Relaxed surfaces of Ca4BiAu3 (Pmm2)

Miller indices refer to the conventional cell with roughly a = 4.0 Å, b = 4.7 Å, c = 11.4 Å. A slab's termination, or an adsorbate's site, needn't be the most stable one. Unless it was free, the lattice is the bulk crystal's, which may come from another functional.

A (111) slab (12 Au, 4 Bi and 16 Ca atoms), relaxed in r2SCAN+rVV10 with the first 16 atoms held:
32
Lattice="6.1691 0 0 2.8068 11.654 0 0 0 24.9417" pbc="T T F"
Au 5.043 5.259 10.541
Au 6.447 10.838 10.473
Ca 3.362 11.442 10.638
Ca 1.959 5.764 10.679
Ca 3.64 2.252 11.312
Ca 5.043 8.099 11.317
Bi 6.725 2.854 11.476
Au 8.128 8.786 11.505
Au 3.64 10.028 13.437
Au 2.237 4.449 13.504
Ca 5.321 4.954 13.642
Ca 6.725 10.632 13.602
Ca 0.833 1.442 14.275
Ca 2.237 7.289 14.28
Bi 3.918 2.045 14.44
Au 5.321 7.977 14.468
Ca 3.36 0.528 7.783
Au 1.609 6.016 7.801
Au 3.036 11.637 7.763
Ca 4.789 6.584 7.887
Bi 3.509 3.656 8.036
Ca 6.568 3.064 8.32
Ca 7.827 8.887 8.465
Au 4.716 9.517 8.606
Au 7.009 9.304 16.336
Au 5.685 3.677 16.406
Ca 2.541 4.145 16.52
Ca 3.868 9.985 16.491
Ca 5.656 6.527 17.102
Au 2.602 7.196 17.153
Ca 4.139 0.646 17.281
Bi 1.026 1.364 17.656

A (112) slab (12 Au, 4 Bi and 16 Ca atoms), relaxed in r2SCAN+rVV10 with the first 14 atoms held:
32
Lattice="6.1691 0 0 -0.5554 12.8112 0 0 0 24.8609" pbc="T T F"
Ca 3.64 0.575 10.26
Ca 1.959 4.138 10.457
Bi 0.555 1.123 10.559
Au 0.278 9.123 11.43
Ca 5.043 6.262 11.618
Ca 3.362 9.672 11.731
Au 1.959 6.888 11.959
Au 2.237 2.206 12.901
Ca 0.278 11.913 12.956
Ca 5.321 2.665 13.152
Bi 3.362 12.461 13.255
Au 3.64 7.649 14.126
Ca 2.237 4.789 14.313
Ca 0.555 8.198 14.426
Bi 3.548 2.647 7.514
Ca 0.454 2.317 7.654
Au 1.663 5.089 7.7
Ca 4.797 5.601 7.919
Ca 1.65 7.715 9.02
Au 2.991 10.534 8.974
Ca -0.046 11.057 9.168
Au 4.701 8.283 9.306
Au 5.01 3.656 10.176
Au 5.301 5.385 14.611
Au 5.747 0.725 15.515
Ca 3.588 10.439 15.609
Ca 2.58 1.167 15.782
Bi 0.477 10.956 16.254
Au 0.962 6.129 16.678
Ca 5.754 3.344 16.845
Ca 4.006 6.77 16.97
Au 2.748 3.959 17.067

A (121) slab (18 Au, 6 Bi and 24 Ca atoms), relaxed in r2SCAN+rVV10 with the first 20 atoms held:
48
Lattice="9.4871 0 0 3.6504 11.4179 0 0 0 26.5222" pbc="T T F"
Bi 8.023 3.518 11.126
Au 9.848 9.334 11.145
Au 5.105 11.015 11.444
Au 3.28 5.559 11.489
Ca 1.454 2.728 12
Ca 3.28 8.457 12.004
Ca 4.373 0.038 12.536
Ca 6.198 5.899 12.564
Bi 4.373 3.168 13.093
Au 6.198 8.985 13.112
Au 10.941 10.666 13.41
Au 9.116 5.209 13.455
Ca 7.291 2.379 13.967
Ca 9.116 8.108 13.97
Ca 2.548 5.55 14.53
Ca 4.373 11.107 14.503
Bi 10.209 2.819 15.059
Au 12.035 8.635 15.079
Au 5.466 4.86 15.422
Au 7.291 10.316 15.377
Au 8.674 0.63 7.909
Au 10.471 6.523 7.883
Ca 8.808 3.753 8.127
Ca 10.534 9.41 8.21
Ca 2.109 0.703 8.701
Bi 2.362 3.839 8.777
Ca 3.901 6.661 8.763
Au 3.892 9.677 9.25
Au 6.746 5.829 9.526
Au 8.608 11.351 9.614
Ca 5.106 3.086 10.01
Ca 6.893 8.769 10.09
Ca 8.033 0.401 10.728
Ca 9.917 6.259 10.715
Ca 5.472 7.773 15.843
Ca 3.647 2.051 16.034
Ca 8.404 5.2 16.409
Ca 10.203 10.871 16.369
Au 8.479 8.327 16.945
Au 3.679 10.045 17.249
Bi 6.546 2.551 17.268
Au 1.831 4.49 17.362
Ca 11.32 7.428 17.769
Ca 9.453 1.631 17.906
Ca 6.491 10.556 18.312
Ca 4.606 4.779 18.397
Au 4.72 7.833 18.661
Bi 2.714 2.3 19.193

A (313) slab (27 Au, 9 Bi and 36 Ca atoms), relaxed in r2SCAN+rVV10 with the first 24 atoms held:
72
Lattice="11.9872 0 0 -1.4445 14.2094 0 0 0 27.1366" pbc="T T F"
Ca 1.597 8.559 12.115
Ca 7.61 8.561 12.122
Bi 2.905 1.514 12.323
Au 10.602 3.877 12.304
Au 9.001 1.524 12.36
Au 4.849 3.901 12.39
Ca 10.466 11.041 12.513
Ca 4.618 11.056 12.565
Ca 1.597 4.18 13.366
Ca 7.61 4.182 13.373
Bi 1.461 11.344 13.574
Au 7.556 11.355 13.611
Au 3.405 13.731 13.641
Au 9.157 13.707 13.555
Ca 4.618 6.677 13.815
Ca 10.466 6.662 13.764
Ca 0.152 14.01 14.617
Ca 6.165 14.012 14.623
Bi 1.461 6.965 14.825
Au 9.157 9.328 14.806
Au 7.556 6.975 14.861
Au 3.405 9.352 14.892
Ca 10.466 2.283 15.015
Ca 4.618 2.297 15.066
Ca 1.101 0.212 7.824
Ca 7.378 0.253 7.922
Bi 4.264 0.391 8.105
Au 10.236 0.556 8.924
Au 0.007 2.813 8.973
Au 6.123 2.783 8.985
Ca -0.223 10.085 9.011
Ca 6.012 10.117 9.143
Bi 2.921 10.166 9.513
Ca 3.061 3.033 9.564
Ca 8.981 3.158 9.777
Au 4.693 12.668 9.882
Au 10.542 12.673 9.886
Au 8.878 10.372 10.059
Ca -0.114 5.647 10.15
Ca 6.083 5.616 10.284
Ca 1.625 12.922 10.732
Bi 2.962 5.931 10.775
Ca 7.536 12.973 10.967
Au 4.792 8.304 11.122
Au 10.588 8.268 11.067
Au 8.964 5.938 11.191
Ca -0.104 1.191 11.407
Ca 6.019 1.174 11.416
Ca 6.215 9.628 15.729
Au 3.479 4.932 15.989
Au 9.201 4.938 15.995
Ca 0.164 9.636 16.004
Au 7.577 2.6 16.114
Ca 3.248 12.075 16.247
Ca 9.103 12.112 16.23
Bi 1.486 2.653 16.372
Ca 6.232 5.172 16.96
Au 3.507 0.446 17.052
Au 9.188 0.491 17.116
Ca 0.037 5.322 17.127
Au 6.157 12.384 17.302
Ca 3.213 7.626 17.447
Ca 9.149 7.72 17.445
Bi 0.083 12.487 17.733
Ca 6.243 0.728 18.077
Au 6.157 7.985 18.186
Ca 11.873 0.833 18.257
Au 2.095 10.191 18.307
Au 7.817 10.291 18.263
Bi 0.12 7.908 18.954
Ca 4.866 10.558 19.206
Ca 10.531 10.477 19.496

A (110) slab (12 Au, 4 Bi and 16 Ca atoms), relaxed in r2SCAN+rVV10 with the first 16 atoms held:
32
Lattice="6.1691 0 0 0 11.2418 0 0 0 25.7721" pbc="T T F"
Au 3.64 0.833 10.582
Ca 0.555 1.459 10.582
Ca 3.64 4.013 10.582
Bi 0.555 4.638 10.582
Au 2.237 6.711 12.118
Ca 5.321 7.234 12.118
Ca 2.237 9.655 12.118
Au 5.321 10.368 12.118
Au 0.833 0.833 13.654
Ca 3.918 1.459 13.654
Ca 0.833 4.013 13.654
Bi 3.918 4.638 13.654
Au 5.599 6.711 15.19
Ca 2.514 7.234 15.19
Ca 5.599 9.655 15.19
Au 2.514 10.368 15.19
Bi 3.408 4.76 7.275
Ca 0.296 4.043 7.489
Ca 3.353 1.572 7.654
Au 0.215 0.935 7.759
Au 4.94 6.675 9.129
Ca 1.952 7.208 9.106
Ca 5.031 9.621 9.143
Au 1.917 10.34 9.11
Au 4.235 0.891 16.624
Ca 1.089 1.518 16.595
Ca 4.102 4.027 16.784
Bi 1.006 4.618 17.167
Au 6.013 10.338 17.992
Au 2.924 6.85 18.055
Ca 5.925 7.348 18.091
Ca 2.927 9.785 18.137

A (101) slab (9 Au, 3 Bi and 12 Ca atoms), relaxed in r2SCAN+rVV10 with the first 8 atoms held:
24
Lattice="4.5544 0 0 0 11.9872 0 0 0 25.6699" pbc="T T F"
Ca 0 11.911 11.412
Ca 0 6.062 11.466
Bi 0 2.905 12.516
Au 0 9.001 12.554
Au 2.277 10.602 13.146
Au 2.277 4.849 13.236
Ca 2.277 1.597 14.25
Ca 2.277 7.61 14.257
Ca 0 1.239 7.784
Ca 0 7.489 7.954
Bi 0 4.397 8.264
Au 0 10.346 8.889
Au 2.277 0.054 9.282
Au 2.277 6.179 9.324
Ca 2.277 3.097 10.237
Ca 2.277 9.03 10.442
Ca 0 4.728 15.258
Ca 0 10.521 15.27
Au 0 7.59 16.427
Au 2.277 3.543 16.704
Bi 0 1.534 16.786
Au 2.277 9.197 16.828
Ca 2.277 6.254 17.826
Ca 2.277 11.856 18.014

A (212) slab (18 Au, 6 Bi and 24 Ca atoms), relaxed in r2SCAN+rVV10 with the first 20 atoms held:
48
Lattice="10.0142 0 0 1.7291 11.8619 0 0 0 25.7061" pbc="T T F"
Ca 9.672 3.014 11.022
Ca 10.537 8.964 11.015
Ca 2.594 5.61 11.146
Ca 3.458 11.687 11.097
Au 4.665 0.72 11.794
Au 5.529 6.408 11.876
Au 2.594 2.64 12.146
Bi 3.458 8.674 12.111
Ca 5.529 3.618 12.815
Ca 6.394 9.568 12.809
Ca 7.601 0.429 12.891
Ca 8.465 6.214 12.94
Au 0.522 1.324 13.588
Au 1.387 7.011 13.67
Au 8.465 3.244 13.94
Bi 9.33 9.278 13.905
Ca 1.387 4.222 14.609
Ca 2.251 10.172 14.602
Ca 3.458 1.033 14.684
Ca 4.323 6.817 14.733
Ca 1.019 4.489 7.846
Ca 1.849 10.673 7.766
Bi 1.627 7.541 8.118
Au 3.839 5.322 8.546
Au 4.733 11.388 8.506
Au 1.022 1.587 8.753
Ca 4.589 8.335 9.167
Ca 3.87 2.441 9.346
Ca 7.675 11.116 9.429
Ca 6.761 4.979 9.556
Au 8.83 0.146 10.04
Bi 7.601 8.019 10.013
Au 9.702 5.859 10.051
Au 6.781 2.077 10.428
Au 6.374 1.893 15.32
Au 7.189 7.546 15.312
Au 4.315 3.827 15.729
Bi 5.29 9.831 15.983
Ca 7.162 4.766 16.263
Ca 9.325 1.525 16.413
Ca 10.066 7.426 16.437
Ca 8.207 10.9 16.398
Au 2.836 8.185 16.944
Au 2.128 2.471 16.99
Au 10.093 4.453 17.217
Ca 2.927 5.392 17.848
Bi 10.978 10.412 17.839
Ca 3.799 11.521 18.073

A (211) slab (18 Au, 6 Bi and 24 Ca atoms), relaxed in r2SCAN+rVV10 with the first 19 atoms held:
48
Lattice="10.0142 0 0 -4.1425 11.4 0 0 0 25.8912" pbc="T T F"
Au 2.594 1.804 10.916
Au 5.529 5.568 11.242
Ca 3.458 10.904 11.304
Ca 5.529 2.665 11.731
Bi 3.458 7.769 11.831
Au 0.522 0.278 12.133
Ca -1.549 5.209 12.262
Ca 6.394 8.542 12.661
Au 8.465 2.119 12.783
Au 1.387 5.882 13.109
Ca -0.684 11.218 13.17
Ca 1.387 2.979 13.597
Bi -0.684 8.083 13.698
Au 6.394 0.592 13.999
Ca 4.323 5.523 14.129
Ca 2.251 8.856 14.527
Au 4.323 2.433 14.649
Ca 9.33 0.132 15.036
Au 7.259 6.196 14.975
Bi 1.615 6.912 7.738
Ca 1.786 10.153 7.771
Au 3.934 5.091 7.899
Ca 3.94 2.197 8.273
Au 4.632 10.993 8.64
Ca 6.831 4.564 8.722
Ca 4.542 7.875 8.874
Au 6.768 1.521 9.133
Au -0.253 5.309 9.506
Ca -2.451 10.575 9.547
Bi -2.482 7.467 9.67
Ca -0.307 2.389 9.944
Au 0.472 11.295 10.197
Ca 2.569 4.91 10.489
Ca 0.488 8.148 10.653
Ca 7.239 3.263 15.314
Au 2.228 0.837 15.772
Ca 0.146 5.808 15.949
Bi 5.276 8.483 15.85
Au 0.12 2.728 16.356
Ca -1.753 9.255 16.401
Ca 5.166 0.325 16.747
Au 2.999 6.469 16.734
Ca 2.958 3.524 17.14
Au 7.978 1.245 17.47
Ca 5.816 5.859 17.504
Bi 1.02 8.561 17.739
Au 5.818 2.98 17.947
Ca 3.772 9.792 18.208

A (122) slab (18 Au, 6 Bi and 24 Ca atoms), relaxed in r2SCAN+rVV10 with the first 20 atoms held:
48
Lattice="9.4871 0 0 -2.1864 11.9306 0 0 0 26.5972" pbc="T T F"
Ca 1.454 1.44 11.312
Au 3.28 4.317 11.275
Ca 2.186 10.63 11.398
Au 0.361 8.097 11.558
Au 5.105 9.706 12.13
Ca 3.28 7.09 12.26
Ca 6.198 4.475 12.391
Bi 4.373 1.694 12.463
Ca 7.291 0.771 13.195
Au -0.371 3.648 13.157
Ca -1.464 9.961 13.28
Au 6.198 7.428 13.44
Au 1.454 9.037 14.012
Ca -0.371 6.421 14.143
Bi 0.722 1.025 14.345
Ca 2.548 3.806 14.273
Au 5.466 2.979 15.039
Ca 3.641 0.102 15.077
Ca 4.373 9.292 15.163
Au 2.548 6.759 15.323
Au 1.263 5.823 7.836
Bi 2.326 3.127 8.564
Ca 1.081 8.576 8.618
Au 2.987 11.129 8.642
Ca 3.996 5.868 8.794
Ca 5.145 2.145 9.412
Au 6.766 4.953 9.549
Ca 5.853 11.261 9.591
Au 3.971 8.713 9.747
Bi 8.126 2.366 10.382
Au -0.855 10.315 10.365
Ca 0.407 5.086 10.522
Ca 6.922 7.731 10.482
Ca 5.445 5.762 15.892
Au 7.28 8.422 15.89
Ca 8.397 3.181 16.054
Bi 6.607 0.433 16.496
Au 1.823 2.338 16.866
Ca 0.662 8.743 16.932
Ca 7.325 11.323 16.93
Au -1.028 6.125 17.051
Au 3.667 7.781 17.708
Ca 1.789 5.166 17.771
Ca 4.557 2.484 17.888
Bi 0.52 11.699 18.438
Au 4.683 5.367 18.716
Ca 6.544 7.776 18.693
Ca 3.365 10.508 18.73

A (131) slab (24 Au, 8 Bi and 32 Ca atoms), relaxed in r2SCAN+rVV10 with the first 24 atoms held:
64
Lattice="11.9872 0 0 -4.3335 12.562 0 0 0 25.4164" pbc="T T F"
Ca 0.152 9.565 10.74
Ca 6.165 9.572 10.742
Bi 2.905 3.486 10.818
Au 9.001 3.521 10.832
Ca -1.521 6.095 11.833
Au 7.713 12.173 11.754
Au 1.96 12.256 11.787
Ca 4.618 6.145 11.853
Ca 3.041 0.64 12.155
Ca 9.054 0.647 12.157
Bi 1.461 7.123 12.233
Au 7.556 7.158 12.247
Au 10.602 3.248 13.169
Au 4.849 3.331 13.202
Ca -2.965 9.732 13.248
Ca 3.173 9.782 13.267
Ca 1.597 4.277 13.57
Ca 7.61 4.284 13.572
Bi 0.016 10.76 13.648
Au 6.112 10.795 13.662
Au 9.157 6.885 14.584
Au 3.405 6.968 14.616
Ca -0.076 0.807 14.663
Ca 6.062 0.856 14.682
Bi 1.669 8.689 7.699
Au 6.452 1.521 7.843
Ca -1.367 7.782 7.82
Ca 4.685 7.773 7.794
Au 0.298 1.517 7.861
Ca 3.311 2.361 7.947
Ca 9.227 2.379 8.034
Au 7.552 8.693 8.165
Au -1.406 5.017 9.041
Au 4.771 5.05 8.96
Ca -3.102 11.434 9.021
Ca 3.077 11.423 9.053
Bi -0.058 12.25 9.148
Ca 1.64 5.949 9.294
Ca 7.618 5.925 9.412
Au 6.022 12.539 9.472
Au 3.376 8.614 10.335
Au -2.763 8.571 10.388
Ca 6.081 2.443 10.547
Ca -0.07 2.467 10.56
Ca 6.187 7.93 14.903
Bi 2.852 1.814 15.085
Au 8.959 1.836 15.057
Ca 0.208 7.939 15.094
Ca -1.41 4.489 15.943
Au 7.816 10.476 15.927
Ca 4.609 4.536 15.989
Au 1.967 10.543 16.021
Au 7.618 5.459 16.401
Ca -1.296 11.512 16.4
Ca 4.774 11.55 16.35
Bi 1.519 5.553 16.805
Au 10.702 1.75 17.253
Au 4.921 1.928 17.386
Ca 3.097 8.225 17.446
Ca 9.15 8.163 17.38
Ca 7.689 2.746 17.638
Au 6.03 9.049 17.594
Ca 1.61 2.655 17.764
Bi 0.141 9.36 18.107

A (102) slab (12 Au, 4 Bi and 16 Ca atoms), relaxed in r2SCAN+rVV10 with the first 12 atoms held:
32
Lattice="4.5544 0 0 0 13.9871 0 0 0 28.1658" pbc="T T F"
Au 2.277 0.442 12.215
Ca 2.277 11.023 12.282
Ca 0 7.732 12.435
Au 0 4.619 12.719
Au 2.277 5.991 13.735
Ca 2.277 2.808 13.967
Ca 0 13.612 14.199
Bi 0 10.287 14.326
Ca 2.277 8.547 15.627
Au 2.277 11.953 15.56
Ca 0 5.256 15.779
Au 0 2.143 16.063
Bi 0 1.567 7.304
Ca 0 4.586 7.822
Au 2.277 2.934 8.801
Ca 2.277 13.84 8.792
Ca 0 9.931 9.278
Au 0 6.94 9.6
Au 2.277 8.434 10.448
Ca 2.277 5.238 10.719
Bi 0 12.73 10.744
Ca 0 2.12 10.806
Au 2.277 3.607 17.13
Ca 2.277 0.419 17.173
Ca 0 11.257 17.426
Bi 0 7.843 17.984
Au 2.277 9.732 18.562
Ca 2.277 6.019 18.926
Ca 0 2.83 19.047
Au 0 13.707 19.22
Au 2.277 1.172 20.049
Ca 2.277 12.104 20.246

A (312) slab (27 Au, 9 Bi and 36 Ca atoms), relaxed in r2SCAN+rVV10 with the first 31 atoms held:
72
Lattice="12.8233 0 0 -6.203 12.8654 0 0 0 27.2294" pbc="T T F"
Au 9.102 7.48 11.24
Ca 4.687 10.861 11.33
Ca -0.071 1.312 11.384
Au 8.414 4.73 11.494
Au 3.724 5.56 11.945
Ca -0.933 8.824 11.971
Bi 2.716 2.655 12.115
Ca 1.081 12.214 12.065
Au 10.72 3.423 12.532
Ca 6.305 6.804 12.621
Ca -4.657 10.12 12.676
Au 10.032 0.673 12.785
Au 5.342 1.503 13.236
Ca 0.684 4.767 13.262
Ca 2.699 8.157 13.357
Bi -1.87 11.464 13.406
Au 6.134 12.231 13.823
Ca 7.922 2.747 13.913
Ca 9.784 6.063 13.967
Au 5.446 9.481 14.077
Au 0.756 10.312 14.528
Ca 2.302 0.71 14.554
Ca 4.317 4.1 14.648
Bi -0.252 7.407 14.697
Au 7.752 8.175 15.115
Ca 3.337 11.556 15.204
Ca 11.402 2.006 15.258
Au 7.064 5.425 15.368
Au 2.374 6.255 15.819
Ca -2.284 9.519 15.845
Ca 5.934 0.043 15.94
Ca 1.23 0.661 7.792
Bi 4.205 1.942 7.886
Au 4.856 4.784 8.417
Ca 2.347 11.689 8.551
Au -0.711 2.749 8.931
Ca 7.421 6.089 9.016
Ca -3.379 9.513 9.015
Au 11.261 0.036 9.127
Bi -0.465 10.635 9.214
Ca 2.095 4.014 9.334
Au 6.551 0.808 9.487
Ca 4.06 7.484 9.662
Au -5.359 11.547 9.969
Ca 9.2 2.094 10.129
Ca -1.672 5.388 10.225
Au 6.749 8.797 10.271
Ca 3.719 0.013 10.554
Bi 1.131 6.748 10.577
Au 2.045 9.621 10.631
Ca 5.643 3.354 10.857
Bi 1.244 3.362 16.262
Au 9.41 4.126 16.319
Ca 5.004 7.512 16.342
Ca 6.877 10.828 16.482
Au 8.699 1.374 16.64
Au 4.07 2.207 16.995
Ca -0.831 5.538 17.157
Ca 1.423 8.765 17.182
Au 4.818 12.844 17.488
Ca 6.697 3.398 17.63
Bi -3.152 12.29 17.624
Ca 8.546 6.826 17.716
Au 4.134 10.111 17.784
Au -0.485 10.8 18.049
Ca 3.306 4.814 18.181
Ca 0.655 1.203 18.383
Au 6.484 8.823 18.683
Ca 2.074 12.113 18.71
Au 5.874 6.07 18.81
Bi -1.465 8.062 18.933
Ca -3.757 9.977 19.563

A (131) slab (24 Au, 8 Bi and 32 Ca atoms), relaxed in r2SCAN+rVV10 with the first 24 atoms held:
64
Lattice="11.9872 0 0 -4.3335 12.562 0 0 0 26.6627" pbc="T T F"
Au -1.385 4.899 11.676
Au 4.849 4.982 11.708
Ca -2.965 11.383 11.754
Ca 3.173 11.433 11.774
Ca 1.597 5.928 12.076
Ca 7.61 5.935 12.079
Bi 0.016 12.411 12.155
Au 6.112 12.446 12.168
Au -2.83 8.536 13.091
Au 3.405 8.619 13.123
Ca -0.076 2.458 13.169
Ca 6.062 2.508 13.189
Ca 0.152 9.565 13.491
Ca 6.165 9.572 13.493
Bi 2.905 3.486 13.569
Au 9.001 3.521 13.583
Au 7.713 12.173 14.505
Au 1.96 12.256 14.538
Ca -1.521 6.095 14.584
Ca 4.618 6.145 14.604
Ca 3.041 0.64 14.906
Ca 9.054 0.647 14.908
Bi 1.461 7.123 14.984
Au 7.556 7.158 14.998
Bi 4.561 1.445 7.626
Ca 1.521 0.574 7.763
Ca 7.613 0.596 7.782
Au 10.458 1.515 8.146
Ca 5.995 4.087 9.039
Au -2.84 10.387 9.031
Au 3.351 10.458 9.039
Ca -0.029 4.126 9.09
Bi 2.976 5.227 9.113
Ca 0.188 11.229 9.205
Ca 6.185 11.269 9.351
Au 8.916 5.026 9.451
Au 0.159 1.321 10.339
Au 6.281 1.349 10.296
Ca -1.67 7.746 10.348
Ca 4.556 7.764 10.422
Bi 1.404 8.61 10.459
Ca 3.139 2.36 10.596
Ca 9.067 2.304 10.783
Au 7.458 8.874 10.796
Au 10.688 3.23 15.862
Au 4.927 3.281 15.916
Ca -2.957 9.73 15.896
Ca 3.179 9.822 15.943
Ca 7.697 4.311 16.301
Ca 1.721 4.294 16.374
Bi -0.036 10.755 16.421
Au 6.092 10.773 16.362
Au 9.358 7.03 17.216
Ca 0.067 0.904 17.287
Ca 6.041 0.909 17.343
Au 3.515 7.213 17.35
Au 9.039 1.726 17.623
Ca 6.325 8.014 17.656
Ca 0.353 7.987 17.754
Bi 3.008 2.057 18.092
Au 7.821 10.692 18.548
Au 2.008 10.784 18.696
Ca 4.798 11.566 18.93
Ca -1.319 11.698 19.046

A (121) slab (18 Au, 6 Bi and 24 Ca atoms), relaxed in r2SCAN+rVV10 with the first 20 atoms held:
48
Lattice="9.4871 0 0 3.6504 11.4179 0 0 0 26.2879" pbc="T T F"
Ca 8.755 3.427 10.907
Ca 10.58 9.156 10.911
Ca 2.186 0.737 11.444
Ca 4.012 6.598 11.471
Bi 2.186 3.867 12
Au 4.012 9.684 12.019
Au 8.755 11.365 12.318
Au 6.93 5.908 12.362
Ca 5.105 3.078 12.874
Ca 6.93 8.807 12.878
Ca 8.023 0.388 13.41
Ca 9.848 6.249 13.437
Bi 8.023 3.518 13.967
Au 9.848 9.334 13.986
Au 3.28 5.559 14.329
Au 5.105 11.015 14.284
Ca 1.454 2.728 14.841
Ca 3.28 8.457 14.844
Ca 4.373 0.038 15.377
Ca 6.198 5.899 15.404
Ca 9.495 1.606 7.768
Bi 9.661 4.752 7.775
Ca 11.382 7.375 7.758
Au 11.446 10.348 8.23
Au 2.777 0.675 8.604
Au 4.633 6.593 8.616
Ca 2.964 3.78 8.922
Ca 4.761 9.523 9.052
Ca 5.792 0.971 9.511
Ca 7.711 6.829 9.534
Bi 5.96 4.124 9.746
Au 7.598 9.942 10.094
Au 8.752 0.362 10.413
Au 10.58 6.235 10.378
Au 6.204 8.962 15.923
Bi 4.377 3.118 15.998
Au 10.972 10.747 16.187
Au 9.155 5.273 16.257
Ca 7.316 2.413 16.83
Ca 9.101 8.192 16.778
Ca 4.303 11.289 17.22
Ca 2.454 5.575 17.276
Au 12.124 8.662 17.69
Au 7.096 10.493 18.092
Bi 10.019 3.006 18.197
Au 5.196 5.043 18.251
Ca 5.392 7.899 18.601
Ca 3.412 2.072 18.721

A (213) slab (21 Au, 7 Bi and 28 Ca atoms), relaxed in r2SCAN+rVV10 with the first 22 atoms held:
56
Lattice="10.0142 0 0 -2.4134 12.5941 0 0 0 27.0914" pbc="T T F"
Bi 1.045 11.867 11.407
Au 3.116 9.59 11.497
Ca 9.33 2.963 11.664
Ca 6.394 0.257 11.97
Au 2.251 3.948 12.226
Au 0.18 5.899 12.301
Ca 6.052 9.549 12.578
Ca 3.116 6.962 12.824
Bi 9.33 0.126 13.097
Au -1.027 10.443 13.186
Ca 5.187 3.816 13.353
Ca 2.251 1.11 13.66
Au 8.123 4.802 13.915
Au 6.052 6.752 13.99
Ca 1.909 10.402 14.267
Ca -1.027 7.815 14.514
Bi 5.187 0.979 14.786
Au 4.845 11.296 14.876
Ca 1.045 4.67 15.042
Ca 8.123 1.963 15.349
Au 3.981 5.655 15.605
Au 1.909 7.605 15.68
Bi -0.813 9.975 7.679
Ca 8.508 7.004 7.797
Au 1.366 7.991 8.441
Ca 7.733 1.526 8.487
Ca 2.062 10.879 8.636
Au 0.617 2.313 9.154
Au 8.627 4.375 9.156
Bi 5.128 11.056 9.287
Ca 4.367 7.871 9.405
Ca 1.47 5.292 9.579
Au 7.248 8.791 9.772
Ca 3.55 2.177 10.112
Ca -1.87 11.908 10.093
Au 6.421 3.145 10.573
Au 4.381 5.107 10.689
Ca 0.104 8.72 10.983
Ca 7.267 6.162 11.215
Ca 7.762 11.212 15.898
Ca 4.831 8.618 16.053
Au 0.599 12.082 16.41
Bi 1.123 1.828 16.773
Ca 6.895 5.401 16.752
Ca 4.081 2.868 17.002
Au -0.196 6.405 17.247
Au 7.777 8.417 17.267
Ca 3.475 12.101 17.532
Ca 0.544 9.453 17.717
Au 8.694 0.31 17.917
Ca 2.738 6.327 18.257
Bi 6.811 2.598 18.556
Au 5.52 7.335 18.604
Au 3.446 9.276 18.612
Ca -0.381 3.747 18.677
Ca 6.309 10.233 19.126

A (103) slab (12 Au, 4 Bi and 16 Ca atoms), relaxed in r2SCAN+rVV10 with the first 12 atoms held:
32
Lattice="4.5544 0 0 0 16.7993 0 0 0 25.9677" pbc="T T F"
Bi 0 13.719 11.539
Au 0 5.392 11.62
Ca 0 8.499 11.961
Ca 0 0.203 12.076
Ca 2.277 3.369 12.482
Ca 2.277 11.755 12.467
Au 2.277 6.534 12.888
Au 2.277 15.106 13.079
Bi 0 10.626 14.323
Au 0 2.3 14.404
Ca 0 5.407 14.746
Ca 0 13.91 14.86
Au 2.277 4.24 7.859
Bi 0 0.275 8.563
Au 0 8.324 9.079
Ca 0 3.246 9.405
Ca 0 11.33 9.374
Ca 2.277 6.423 9.709
Ca 2.277 15.124 9.758
Au 2.277 9.616 10.211
Au 2.277 1.338 10.259
Ca 2.277 0.336 15.168
Ca 2.277 8.552 15.282
Au 2.277 3.493 15.729
Au 2.277 12.051 15.933
Au 0 16.063 17.007
Bi 0 7.551 17.359
Ca 0 2.348 17.458
Ca 0 10.798 17.46
Ca 2.277 14.305 17.836
Ca 2.277 5.589 17.927
Au 2.277 0.551 18.124
